Relaxed surfaces of MgScFeO4 (P4122)

Miller indices refer to the conventional cell with roughly a = 6.0 Å, c = 8.5 Å. A slab's termination, or an adsorbate's site, needn't be the most stable one. Unless it was free, the lattice is the bulk crystal's, which may come from another functional.

A (110) slab (16 Fe, 16 Mg, 64 O and 16 Sc atoms), relaxed in r2SCAN+U:
112
Lattice="8.5368 0 0 0 8.5433 0 0 0 31.9866" pbc="T T F"
O 6.535 0.611 8.328
Fe 6.878 7.167 8.426
O 8.436 3.156 8.478
Mg 6.498 3.364 8.503
Mg 4.228 5.297 8.549
O 2.22 5.356 8.532
O 6.339 5.396 8.515
O 4.3 7.344 8.474
Sc 0.072 1.169 8.634
O 4.576 3.361 8.555
Sc 2.237 7.401 8.646
O 0.135 7.505 8.558
O 1.983 0.834 8.654
Fe 5.119 0.118 9.526
Fe 1.063 4.273 9.502
Sc 4.214 3.151 10.441
O 6.478 7.414 10.458
O 6.402 3.217 10.602
O 0.025 1.015 10.654
Mg 2.108 1.024 10.694
O 4.155 1.116 10.726
O 2.133 3.145 10.692
O 4.32 5.282 10.657
Sc 6.398 5.289 10.679
O 8.493 5.395 10.716
Mg 0.087 7.495 10.739
O 2.127 7.475 10.675
Fe 7.483 2.135 11.751
Fe 3.228 6.379 11.766
O 4.244 3.152 12.729
O 6.446 5.421 12.74
Mg 6.418 7.526 12.739
O 6.357 1.019 12.799
O 2.173 1.083 12.77
Mg 4.271 1.05 12.751
Sc 2.162 3.157 12.817
O 4.357 7.513 12.797
O 8.483 7.459 12.76
O 0.043 3.264 12.865
O 2.104 5.283 12.878
Sc 0.021 5.384 12.85
Fe 5.326 4.26 13.848
Fe 1.071 0.002 13.871
O 4.311 1.01 14.864
Sc 6.408 1.119 14.875
O 2.094 3.224 14.904
O 6.46 3.185 14.941
O 0.056 5.315 14.917
O 4.226 5.358 14.95
Sc 4.279 7.422 14.866
O 6.377 7.534 14.865
O 8.507 1.126 14.988
Mg 0.015 3.248 14.973
Mg 2.142 5.28 14.987
O 2.177 7.414 14.98
Fe 3.205 2.131 15.989
Fe 7.474 6.412 15.998
O 6.446 1.13 17.006
O 8.494 3.185 17.037
Mg 6.41 3.263 17
Mg 4.284 5.295 17.014
O 2.191 5.359 17.045
O 4.238 7.417 16.999
O 2.109 1.01 17.121
Sc 0.011 1.122 17.12
O 4.324 3.228 17.07
O 6.362 5.319 17.083
Sc 2.14 7.424 17.111
O 0.043 7.534 17.122
Fe 1.058 4.284 18.139
Fe 5.339 8.541 18.116
Sc 4.29 3.159 19.136
O 6.372 3.26 19.108
O 4.311 5.279 19.122
O 0.089 1.03 19.19
Mg 2.15 1.017 19.248
O 4.215 1.084 19.227
O 2.177 3.122 19.247
Sc 6.43 5.387 19.17
Mg 0.002 7.493 19.236
O 2.089 7.524 19.187
O 6.442 7.46 19.216
O 8.513 5.391 19.257
Fe 7.496 2.164 20.221
Fe 3.215 6.408 20.235
Mg 4.355 1.049 21.247
O 6.395 1.069 21.312
O 4.225 3.148 21.27
O 0.052 3.262 21.329
Sc 2.129 3.254 21.308
O 6.401 5.398 21.294
O 8.424 7.427 21.261
O 4.294 7.529 21.332
Mg 6.377 7.519 21.293
O 2.134 5.327 21.384
O 2.21 1.129 21.529
Sc 8.482 5.392 21.545
Fe 5.331 4.27 22.485
Fe 0.851 8.425 22.46
Sc 6.505 1.142 23.34
O 6.251 7.71 23.332
O 4.404 1.039 23.429
Mg 8.497 3.246 23.438
O 0.308 5.182 23.432
Sc 4.341 7.374 23.352
O 0.032 1.199 23.513
O 2.07 3.147 23.471
O 6.488 3.187 23.455
Mg 2.23 5.179 23.483
O 4.168 5.387 23.508
Fe 2.61 1.376 23.561
O 2.266 7.932 23.658

A (110) slab (16 Fe, 16 Mg, 64 O and 16 Sc atoms, net moment 0.8 μB), relaxed in r2SCAN+U with the first 56 atoms held:
112
Lattice="8.5368 0 0 0 8.5433 0 0 0 30.9781" pbc="T T F"
O 6.438 1.131 11.722
Mg 6.403 3.255 11.73
Mg 4.268 5.288 11.73
O 4.233 7.412 11.722
O 2.099 1.008 11.844
Sc 0 1.124 11.838
O 4.318 3.226 11.794
O 8.487 3.19 11.759
O 6.353 5.317 11.794
O 2.184 5.353 11.759
Sc 2.134 7.419 11.838
O 0.035 7.535 11.844
Fe 5.335 0 12.839
Fe 1.067 4.272 12.859
O 0.05 1.045 13.904
O 4.218 1.081 13.939
Sc 4.268 3.147 13.86
O 6.368 3.263 13.854
O 4.303 5.28 13.854
Sc 6.403 5.396 13.86
O 2.084 7.498 13.904
O 6.453 7.462 13.939
Mg 2.134 1.017 13.968
O 2.169 3.141 13.976
O 8.502 5.403 13.976
Mg 0 7.527 13.968
Fe 7.47 2.146 14.985
Fe 3.201 6.397 14.985
Mg 4.268 1.017 16.001
O 2.184 1.081 16.03
O 4.233 3.141 15.993
O 6.438 5.403 15.993
Mg 6.403 7.527 16.001
O 8.487 7.462 16.03
O 6.353 1.045 16.066
Sc 2.134 3.147 16.109
O 0.035 3.263 16.116
O 2.099 5.28 16.116
Sc 0 5.396 16.109
O 4.318 7.498 16.066
Fe 1.067 0 17.131
Fe 5.335 4.272 17.11
O 4.303 1.008 18.126
Sc 6.403 1.124 18.132
Sc 4.268 7.419 18.132
O 6.368 7.535 18.126
O 8.502 1.131 18.248
O 2.084 3.226 18.175
O 6.453 3.19 18.211
Mg 0 3.255 18.24
O 0.05 5.317 18.175
Mg 2.134 5.288 18.24
O 4.218 5.353 18.211
O 2.169 7.412 18.248
Fe 3.201 2.126 19.257
Fe 7.47 6.418 19.257
O 6.136 0.822 7.534
O 2.2 1.085 7.53
Mg 4.194 1.106 7.538
Mg 6.477 7.437 7.538
O 8.471 7.458 7.53
O 4.535 7.722 7.534
Sc 2.214 3.084 7.648
O 4.249 3.12 7.563
O 0.222 3.447 7.603
O 1.912 5.096 7.603
O 6.422 5.423 7.563
Sc 8.457 5.459 7.648
Fe 1.067 0 8.534
Fe 5.335 4.272 8.51
Sc 6.409 1.122 9.523
Sc 4.262 7.422 9.523
O 6.466 3.188 9.647
O 4.205 5.355 9.647
O 4.298 1.012 9.663
O 8.5 1.143 9.711
O 2.092 3.215 9.68
Mg 0.008 3.257 9.661
O 0.042 5.328 9.68
Mg 2.126 5.286 9.661
O 2.171 7.4 9.711
O 6.373 7.531 9.663
Fe 3.207 2.114 10.717
Fe 7.464 6.429 10.717
Mg 6.355 3.247 20.242
Mg 4.316 5.296 20.242
O 6.431 1.133 20.309
Sc 8.515 1.059 20.327
O 4.24 7.41 20.309
Sc 2.156 7.485 20.327
O 2.094 1.031 20.364
O 8.397 3.12 20.422
O 4.311 3.232 20.369
O 6.36 5.311 20.369
O 2.274 5.423 20.422
O 0.04 7.512 20.364
Fe 1.067 4.272 21.442
Fe 5.335 0 21.459
Mg 2.193 1.053 22.432
Sc 4.226 3.076 22.37
Sc 6.445 5.468 22.37
Mg 8.478 7.49 22.432
O 0.183 0.958 22.469
O 4.195 1.079 22.496
O 6.283 3.376 22.517
O 4.388 5.168 22.517
O 6.476 7.464 22.496
O 1.951 7.585 22.469
O 2.178 3.141 22.586
O 8.493 5.402 22.586
Fe 7.972 2.632 22.712
Fe 2.699 5.911 22.712

A (001) slab (16 Fe, 16 Mg, 64 O and 16 Sc atoms), relaxed in r2SCAN+U:
112
Lattice="8.5433 0 0 0 8.5433 0 0 0 31.9736" pbc="T T F"
Fe 4.943 2.844 8.439
O 7.412 3.097 8.445
O 5.275 5.148 8.403
O 1.021 1.118 8.49
O 5.423 1.051 8.519
O 3.168 3.27 8.497
Sc 5.37 7.313 8.528
O 3.308 7.376 8.509
Mg 7.572 1.003 8.611
Sc 1.005 3.138 8.563
O 1.25 5.098 8.621
Mg 3.205 5.376 8.601
O 7.243 7.63 8.61
Fe 6.627 4.422 9.53
Fe 2.154 8.52 9.456
O 5.291 3.146 10.398
O 1.073 3.236 10.614
Sc 1.138 5.44 10.566
O 5.368 7.463 10.607
Mg 7.558 7.537 10.588
Sc 5.369 0.989 10.679
O 3.269 1.138 10.68
O 7.425 1.051 10.671
Mg 3.15 3.23 10.68
O 3.208 5.269 10.658
O 7.573 5.467 10.723
O 1.064 7.482 10.688
Fe 8.525 2.128 11.75
Fe 4.254 6.381 11.752
O 5.276 1.138 12.739
O 3.24 3.178 12.725
O 7.492 7.466 12.736
Sc 3.128 1.107 12.769
Mg 5.283 3.237 12.808
O 7.374 3.265 12.81
O 5.369 5.276 12.827
O 1.017 5.391 12.755
Sc 7.449 5.406 12.805
Mg 1.023 7.519 12.76
O 3.145 7.53 12.833
O 1.079 1.038 12.855
Fe 2.127 4.272 13.843
Fe 6.402 8.54 13.854
Mg 1.017 1.008 14.924
O 3.141 1.004 14.882
O 1.005 3.138 14.946
Sc 7.418 3.144 14.923
O 5.352 3.219 14.877
Mg 5.291 5.282 14.917
O 7.413 5.274 14.894
Sc 3.143 7.417 14.925
O 5.283 7.406 14.949
O 1.082 7.491 14.868
O 7.497 1.08 14.969
O 3.231 5.348 14.965
Fe 4.264 2.119 15.985
Fe 0.009 6.39 15.987
O 1.042 1.077 17.007
Sc 1.131 3.147 17.047
O 7.533 3.134 17.023
Mg 3.257 5.28 17.05
O 5.32 5.352 17.003
O 3.268 7.41 17.027
Sc 5.399 7.416 17.049
O 5.404 1.002 17.078
Mg 7.526 1.011 17.056
O 3.192 3.22 17.104
O 1.133 5.276 17.091
O 7.465 7.491 17.096
Fe 2.147 0.001 18.13
Fe 6.414 4.269 18.119
O 7.448 1.006 19.145
O 1.129 3.26 19.139
O 3.195 5.311 19.118
O 3.256 1.12 19.217
Sc 5.367 1.135 19.168
Mg 3.25 3.248 19.213
O 5.324 3.195 19.236
Sc 1.146 5.379 19.205
O 7.541 5.411 19.233
O 1.034 7.451 19.248
O 5.443 7.538 19.162
Mg 7.534 7.51 19.165
Fe 0.02 2.11 20.221
Fe 4.291 6.401 20.223
O 1.065 0.999 21.315
O 5.244 1.195 21.25
O 3.209 3.211 21.284
O 5.391 5.322 21.301
Sc 7.447 5.261 21.292
O 1.003 5.411 21.293
Mg 1.124 7.503 21.293
Sc 3.135 1.169 21.408
O 7.449 3.192 21.365
Mg 5.258 3.265 21.386
O 3.201 7.508 21.359
O 7.524 7.42 21.574
Fe 6.191 0.153 22.444
Fe 2.12 4.25 22.516
O 3.024 0.827 23.352
Mg 1.068 1.105 23.373
Sc 7.447 3.043 23.445
O 5.574 3.359 23.361
Mg 5.245 5.274 23.362
Sc 3.271 7.41 23.41
O 0.967 3.105 23.463
O 7.395 5.322 23.454
O 3.253 5.391 23.482
Fe 7.874 7.114 23.532
O 5.405 7.369 23.529
O 1.105 7.543 23.475
O 7.542 0.881 23.57

A (112) slab (16 Fe, 16 Mg, 64 O and 16 Sc atoms), relaxed in r2SCAN+U:
112
Lattice="8.5433 0 0 0 12.0774 0 0 0 27.08" pbc="T T F"
O 5.418 4.82 7.506
O 0.671 2.086 7.636
O 1.517 5.208 7.622
Mg 3.538 5.146 7.718
Sc 7.271 2.18 7.788
O 5.59 1.018 7.942
Sc 1.199 3.62 8.813
Fe 4.322 2.029 9.046
O 3.284 3.637 9.019
Fe 6.387 5.222 8.97
Sc 1.018 6.557 8.956
O 3.185 6.693 9.007
O 7.546 6.777 8.965
O 2.904 9.781 8.983
O 7.521 9.99 8.976
O 3.041 0.714 9.088
O 7.556 3.656 9.079
Fe 6.427 11.575 9.066
Mg 1.107 0.868 9.212
O 7.695 0.828 9.288
Mg 0.939 9.899 9.282
Fe 3.691 8.302 9.728
Sc 7.336 8.325 10.254
O 1.128 5.212 10.425
O 1.01 8.237 10.357
Sc 3.209 11.32 10.388
Mg 3.217 5.182 10.511
O 1.114 11.368 10.519
O 5.457 2.221 10.635
O 1.107 2.343 10.554
O 5.276 5.287 10.581
O 5.343 8.317 10.59
O 5.292 11.313 10.575
Mg 7.64 2.294 10.7
O 3.208 6.762 11.95
O 3.229 9.744 11.893
O 3.281 0.648 12.022
Sc 5.389 3.803 11.966
Fe 0.014 5.285 12.011
Mg 5.314 6.791 11.979
O 7.429 6.855 11.952
O 7.441 9.704 11.98
Fe 8.514 11.316 12.046
Sc 5.397 0.723 12.106
O 7.47 0.815 12.139
Fe 2.182 2.251 12.071
O 7.456 3.746 12.111
O 3.277 3.84 12.076
Fe 2.04 8.262 12.055
Mg 5.328 9.77 12.063
O 5.404 2.293 13.5
O 5.266 5.319 13.456
O 5.368 8.25 13.483
Sc 7.432 8.24 13.507
Mg 3.226 11.242 13.469
O 5.311 11.254 13.461
O 1.04 2.313 13.612
Mg 7.497 2.325 13.605
O 1.096 5.317 13.591
Sc 3.16 5.327 13.566
O 0.994 8.247 13.617
O 1.133 11.274 13.574
O 3.198 0.675 14.934
Sc 1.125 0.766 14.968
Fe 4.243 2.25 15.027
Mg 1.057 3.796 15.01
Fe 6.312 5.304 15.018
O 7.549 9.727 14.998
O 3.184 9.82 14.962
Fe 6.454 11.315 15.002
O 7.552 0.841 15.052
O 3.17 3.863 15.093
O 3.157 6.712 15.122
Mg 1.043 6.775 15.094
O 7.48 6.805 15.123
Fe 4.286 8.282 15.062
Sc 1.118 9.764 15.106
O 7.501 3.822 15.181
O 1.185 11.346 16.439
Mg 3.368 11.272 16.373
O 1.02 2.253 16.498
O 1.072 5.249 16.484
O 1.005 8.279 16.492
O 5.378 11.223 16.519
O 5.386 2.199 16.555
O 5.399 8.354 16.649
Mg 7.489 8.385 16.562
Sc 7.481 2.246 16.685
O 5.282 5.33 16.716
Sc 3.065 5.242 16.818
Fe 7.963 5.264 17.345
O 3.423 0.661 17.785
Mg 5.211 3.667 17.791
Mg 5.379 0.621 17.861
O 7.312 0.775 17.985
Fe 2.155 1.992 18.007
O 3.284 9.91 17.994
Fe 0.05 11.538 18.027
O 3.249 3.577 18.098
O 7.175 3.786 18.09
O 3.275 6.789 18.109
O 7.457 6.873 18.066
Sc 5.29 7.009 18.117
Fe 2.116 8.344 18.103
O 7.556 9.929 18.054
Sc 5.471 9.946 18.26
O 1.318 0.471 19.131
Sc 2.999 11.386 19.285
Mg 7.809 8.421 19.355
O 4.941 11.48 19.437
O 5.789 8.358 19.451
O 1.147 8.748 19.567
